Relaxed surfaces of TiAl2Ge (P42/mmc)

Miller indices refer to the conventional cell with roughly a = 3.8 Å, c = 8.4 Å. A slab's termination, or an adsorbate's site, needn't be the most stable one. Unless it was free, the lattice is the bulk crystal's, which may come from another functional.

A (112) slab (16 Al, 8 Ge and 8 Ti atoms), relaxed in RPBE:
32
Lattice="5.4755 0 0 0 10.1815 0 0 0 21.6244" pbc="T T F"
Al 4.085 1.398 7.063
Al 4.129 6.488 7.063
Al 5.44 3.936 7.286
Ge 2.635 3.979 7.296
Al 2.773 9.027 7.286
Ge 0.103 9.07 7.296
Ti 1.362 1.353 7.473
Ti 1.376 6.444 7.473
Al 2.776 2.462 9.631
Ti 4.086 5.034 9.623
Al 5.437 7.553 9.631
Ti 4.128 10.125 9.623
Ge 0.009 2.454 9.653
Al 1.35 4.913 9.663
Ge 2.728 7.545 9.653
Al 1.388 10.004 9.663
Al 0.038 1.032 11.993
Ge 2.747 1.039 11.971
Ti 1.39 3.55 12.001
Al 4.125 3.671 11.962
Al 2.7 6.122 11.993
Ge 5.466 6.13 11.971
Ti 1.348 8.641 12.001
Al 4.088 8.762 11.962
Ti 4.099 2.14 14.151
Ti 4.114 7.231 14.151
Al 0.035 4.648 14.338
Ge 2.84 4.606 14.329
Al 2.703 9.739 14.338
Ge 5.373 9.696 14.329
Al 1.347 2.096 14.561
Al 1.391 7.187 14.561

A (112) slab with Cl added as an adsorbate (32 Al, 1 Cl, 16 Ge and 16 Ti atoms), relaxed in RPBE with the first 32 atoms held:
65
Lattice="-10.9509 0 0 -5.4755 -10.1815 0 0 0 21.6244" pbc="T T F"
Al -12.342 -8.784 5.813
Al -6.866 -8.784 5.813
Al -12.298 -3.693 5.813
Al -6.822 -3.693 5.813
Ge -13.791 -6.203 6.046
Al -10.986 -6.245 6.036
Ge -8.316 -6.203 6.046
Al -5.511 -6.245 6.036
Al -8.178 -1.154 6.036
Al -2.703 -1.154 6.036
Ge -10.848 -1.112 6.046
Ge -5.373 -1.112 6.046
Ti -15.065 -8.828 6.223
Ti -9.589 -8.828 6.223
Ti -9.575 -3.737 6.223
Ti -4.099 -3.737 6.223
Al -13.651 -7.719 8.381
Ge -10.942 -7.727 8.403
Al -8.175 -7.719 8.381
Ge -5.466 -7.727 8.403
Al -9.601 -5.268 8.413
Al -4.125 -5.268 8.413
Ti -12.341 -5.147 8.373
Ti -6.865 -5.147 8.373
Al -10.989 -2.629 8.381
Ge -8.222 -2.636 8.403
Al -5.513 -2.629 8.381
Ge -2.747 -2.636 8.403
Al -9.563 -0.177 8.413
Al -4.088 -0.177 8.413
Ti -6.823 -0.056 8.373
Ti -1.348 -0.056 8.373
Ge -13.68 -9.159 10.72
Ge -8.182 -9.154 10.715
Al -5.424 -9.149 10.736
Al -12.31 -6.543 10.704
Al -6.834 -6.51 10.712
Ge -5.482 -4.054 10.71
Al -2.77 -4.069 10.747
Ge -10.973 -4.032 10.672
Ti -4.103 -1.553 10.73
Al -6.84 -1.436 10.704
Al -1.363 -1.418 10.707
Al -10.912 -9.165 10.752
Ti -9.586 -6.657 10.85
Ti -4.086 -6.633 10.751
Al -8.258 -4.059 10.764
Ti -9.58 -1.529 10.756
Ti -6.799 -8.04 12.899
Ti -6.82 -2.95 12.908
Ti -12.286 -2.929 12.895
Ti -12.282 -8.003 12.97
Al -10.891 -5.362 12.964
Ge -5.514 -0.544 13.036
Ge -13.572 -5.565 13.073
Ge -8.081 -5.553 13.099
Al -5.415 -5.526 13.079
Ge -11.01 -0.466 13.081
Al -2.732 -0.486 13.088
Al -8.194 -0.411 13.102
Al -9.522 -8.239 13.289
Al -15.034 -8.064 13.322
Al -4.054 -3.013 13.3
Al -9.534 -2.902 13.349
Cl -10.969 -7.692 15.121

A (112) slab with OH added as an adsorbate (32 Al, 16 Ge, 1 H, 1 O and 16 Ti atoms), relaxed in RPBE with the first 32 atoms held:
66
Lattice="-10.9509 0 0 -5.4755 -10.1815 0 0 0 21.6244" pbc="T T F"
Al -12.342 -8.784 5.813
Al -6.866 -8.784 5.813
Al -12.298 -3.693 5.813
Al -6.822 -3.693 5.813
Ge -13.791 -6.203 6.046
Al -10.986 -6.245 6.036
Ge -8.316 -6.203 6.046
Al -5.511 -6.245 6.036
Al -8.178 -1.154 6.036
Al -2.703 -1.154 6.036
Ge -10.848 -1.112 6.046
Ge -5.373 -1.112 6.046
Ti -15.065 -8.828 6.223
Ti -9.589 -8.828 6.223
Ti -9.575 -3.737 6.223
Ti -4.099 -3.737 6.223
Al -13.651 -7.719 8.381
Ge -10.942 -7.727 8.403
Al -8.175 -7.719 8.381
Ge -5.466 -7.727 8.403
Al -9.601 -5.268 8.413
Al -4.125 -5.268 8.413
Ti -12.341 -5.147 8.373
Ti -6.865 -5.147 8.373
Al -10.989 -2.629 8.381
Ge -8.222 -2.636 8.403
Al -5.513 -2.629 8.381
Ge -2.747 -2.636 8.403
Al -9.563 -0.177 8.413
Al -4.088 -0.177 8.413
Ti -6.823 -0.056 8.373
Ti -1.348 -0.056 8.373
Ge -13.661 -9.156 10.713
Ge -8.199 -9.152 10.722
Al -10.901 -9.145 10.736
Ti -9.572 -6.632 10.749
Al -12.316 -6.512 10.716
Al -6.845 -6.543 10.696
Ge -10.964 -4.059 10.708
Al -8.25 -4.067 10.747
Ge -5.504 -4.022 10.658
Ti -9.577 -1.558 10.719
Al -6.84 -1.414 10.704
Al -1.366 -1.436 10.705
Al -5.427 -9.164 10.777
Ti -4.12 -6.655 10.848
Al -2.795 -4.061 10.769
Ti -4.103 -1.525 10.757
Ti -12.279 -8.04 12.9
Al -5.414 -5.32 12.931
Ti -12.308 -2.958 12.905
Ti -6.817 -2.915 12.893
Ti -6.806 -7.985 12.966
Ge -10.978 -0.585 13.034
Ge -13.558 -5.563 13.105
Ge -8.101 -5.564 13.074
Al -10.893 -5.528 13.083
Al -8.227 -0.463 13.08
Ge -5.548 -0.459 13.083
Al -2.714 -0.396 13.097
Al -15.005 -8.181 13.319
Al -9.562 -8.047 13.327
Al -9.536 -3.014 13.294
Al -4.065 -2.859 13.361
O -5.406 -7.803 14.576
H -5.508 -8.354 15.37

A (112) slab (20 Al, 10 Ge and 10 Ti atoms), relaxed in r2SCAN:
40
Lattice="5.3843 0 0 0 10.0249 0 0 0 23.7836" pbc="T T F"
Al 1.34 2.757 7.044
Al 1.352 7.769 7.044
Al 0.043 0.297 7.258
Ge 2.787 0.355 7.297
Al 2.649 5.31 7.258
Ge 5.289 5.367 7.297
Ti 4.046 2.78 7.433
Ti 4.031 7.792 7.433
Al 4.053 1.274 9.586
Ti 1.359 1.381 9.618
Al 0.037 3.866 9.579
Ge 2.702 3.868 9.6
Al 4.024 6.287 9.586
Ti 1.333 6.394 9.618
Al 2.656 8.879 9.579
Ge 5.375 8.881 9.6
Ge 0.003 2.458 11.892
Al 2.714 2.458 11.892
Al 1.346 4.964 11.892
Ti 4.038 4.964 11.892
Ge 2.689 7.47 11.892
Al 5.362 7.47 11.892
Al 1.346 9.976 11.892
Ti 4.038 9.976 11.892
Al 0.037 1.049 14.204
Ge 2.702 1.047 14.184
Ti 1.359 3.534 14.166
Al 4.053 3.641 14.198
Al 2.656 6.062 14.204
Ge 5.375 6.06 14.184
Ti 1.333 8.547 14.166
Al 4.024 8.654 14.198
Ti 4.046 2.136 16.351
Ti 4.031 7.148 16.351
Al 0.043 4.618 16.525
Ge 2.787 4.561 16.487
Al 2.649 9.631 16.525
Ge 5.289 9.573 16.487
Al 1.34 2.159 16.739
Al 1.352 7.171 16.739

A (113) slab (48 Al, 24 Ge and 24 Ti atoms), relaxed in r2SCAN:
96
Lattice="5.3843 0 0 0 23.3869 0 0 0 26.3811" pbc="T T F"
Al 1.344 2.471 7.341
Ti 4.035 2.315 7.53
Ge 2.653 16.414 7.734
Al 2.699 4.773 7.793
Al 5.289 16.41 7.829
Ge 5.292 4.738 7.873
Al 3.992 18.751 8.027
Al 1.376 7.132 8.117
Ti 1.301 18.681 8.404
Ti 4.058 7.054 8.496
Al 2.667 21.102 8.66
Ge 0.072 21.165 8.672
Al 0.048 9.509 8.785
Ge 2.801 9.54 8.837
Al 4.039 23.37 8.782
Al 1.369 11.879 9.025
Ti 1.354 0.293 9.203
Ti 4.065 11.875 9.429
Al 2.666 14.351 9.506
Ge 5.312 14.349 9.674
Al 5.377 2.726 9.815
Ge 2.695 2.761 9.79
Al 1.325 16.708 10.163
Al 4.023 5.115 10.289
Ti 1.331 5.222 10.331
Ti 4.004 16.877 10.289
Ge 2.652 19.308 10.71
Al 5.329 19.328 10.676
Ge 0.008 7.64 10.822
Al 2.672 7.637 10.805
Al 1.335 21.74 11.087
Ti 4.03 21.797 11.172
Al 4.073 9.997 11.269
Ti 1.381 10.089 11.306
Al 2.724 0.855 11.635
Ge 0.011 0.85 11.659
Al 0.054 12.514 11.74
Ge 2.712 12.533 11.721
Al 4.015 14.907 12.105
Al 1.345 3.342 12.238
Ti 1.325 14.97 12.166
Ti 4.037 3.325 12.277
Ge 5.344 17.472 12.648
Al 2.643 17.438 12.665
Ge 2.695 5.797 12.776
Al 5.372 5.792 12.776
Ti 1.329 19.945 13.109
Al 4.022 19.925 13.111
Ti 4.055 8.234 13.272
Al 1.363 8.254 13.27
Al 0.013 22.388 13.605
Ge 2.69 22.383 13.605
Ge 0.04 10.708 13.733
Al 2.741 10.742 13.717
Ti 1.348 1.467 14.104
Al 4.039 1.451 14.144
Ti 4.059 13.209 14.215
Al 1.369 13.272 14.276
Al 5.33 15.665 14.641
Al 2.661 3.938 14.746
Ge 5.373 3.943 14.722
Ge 2.672 15.647 14.66
Ti 4.004 18.091 15.076
Al 1.312 18.182 15.112
Ti 1.354 6.383 15.209
Al 4.05 6.439 15.294
Al 2.712 20.542 15.576
Ge 5.376 20.54 15.559
Al 0.055 8.852 15.705
Ge 2.732 8.872 15.671
Ti 1.381 11.302 16.092
Ti 4.053 22.957 16.05
Al 1.362 23.065 16.092
Al 4.059 11.471 16.218
Ge 2.69 2.031 16.591
Al 0.008 2.066 16.566
Ge 0.072 13.83 16.707
Al 2.719 13.829 16.875
Ti 1.32 16.305 16.952
Ti 4.03 4.499 17.178
Al 4.015 16.301 17.356
Ge 2.583 18.639 17.544
Al 1.346 4.809 17.6
Al 5.336 18.67 17.596
Ge 5.312 7.014 17.709
Al 2.718 7.077 17.721
Ti 1.326 21.125 17.885
Ti 4.083 9.499 17.977
Al 4.008 21.047 18.264
Al 1.392 9.429 18.354
Ge 0.092 0.055 18.508
Al 2.686 0.019 18.588
Al 0.095 11.77 18.552
Ge 2.731 11.766 18.647
Ti 1.349 2.477 18.851
Al 4.04 2.322 19.04

A (111) slab (32 Al, 16 Ge and 16 Ti atoms), relaxed in r2SCAN:
64
Lattice="5.3843 0 0 0 17.7488 0 0 0 24.9612" pbc="T T F"
Al 1.278 3.391 7.237
Ti 3.984 3.416 7.538
Al 0.012 1.086 8.047
Ge 0.056 9.921 8.044
Ge 2.77 1.155 8.066
Al 2.748 9.862 8.113
Al 4.078 7.495 8.416
Al 1.38 16.424 8.392
Ti 1.363 7.602 8.746
Ti 4.054 16.514 8.789
Ge 2.684 5.203 9.049
Al 0.009 5.19 9.09
Al 2.725 14.159 9.146
Ge 5.352 14.181 9.162
Al 1.37 11.809 9.473
Ti 4.062 11.621 9.811
Ti 1.329 2.731 10.022
Al 4.025 2.686 10.038
Al 5.384 9.219 10.535
Ge 0.006 0.35 10.643
Al 2.658 0.331 10.624
Ge 2.685 9.196 10.62
Al 1.348 6.761 11.208
Ti 4.042 6.82 11.202
Al 4.037 15.63 11.238
Ti 1.344 15.714 11.2
Al 0.028 13.287 11.722
Al 2.697 4.411 11.796
Ge 5.384 4.414 11.782
Ge 2.68 13.295 11.752
Ti 1.372 10.901 12.337
Al 4.064 10.873 12.394
Ti 4.012 1.948 12.625
Al 1.32 1.975 12.567
Ge 0.001 8.434 13.18
Al 2.687 8.438 13.165
Ge 2.704 17.302 13.209
Al 5.357 17.31 13.239
Al 1.347 14.968 13.723
Ti 1.343 6.028 13.759
Al 4.036 6.088 13.753
Ti 4.041 14.883 13.762
Ge 2.699 3.652 14.341
Al 2.727 12.517 14.337
Ge 5.378 12.499 14.318
Al 0.001 3.629 14.426
Ti 4.056 10.117 14.939
Al 1.36 10.163 14.923
Ti 1.322 1.228 15.15
Al 4.015 1.039 15.488
Ge 0.033 16.416 15.799
Al 2.659 16.439 15.815
Ge 2.7 7.646 15.913
Al 5.376 7.658 15.871
Ti 4.021 5.247 16.215
Ti 1.33 14.083 16.172
Al 1.306 5.354 16.545
Al 4.005 14.173 16.569
Al 2.636 2.986 16.849
Ge 5.328 2.928 16.917
Ge 2.614 11.694 16.895
Al 5.372 11.763 16.914
Ti 1.4 9.432 17.423
Al 4.107 9.457 17.724

A (001) slab (8 Al, 4 Ge and 4 Ti atoms), relaxed in r2SCAN with the first 8 atoms held:
16
Lattice="3.8073 0 0 0 3.8073 0 0 0 29.4983" pbc="T T F"
Al 1.904 0 11.578
Ti 0 1.904 11.578
Ge 0 0 13.692
Al 1.904 1.904 13.692
Ti 1.904 0 15.806
Al 0 1.904 15.806
Ge 0 0 17.92
Al 1.904 1.904 17.92
Al 0 1.904 6.965
Ti 1.904 0 7.422
Ge 0 0 9.412
Al 1.904 1.904 9.412
Ti 0 1.904 20.009
Al 1.904 0 20.156
Al 1.904 1.904 22.14
Ge 0 0 22.236
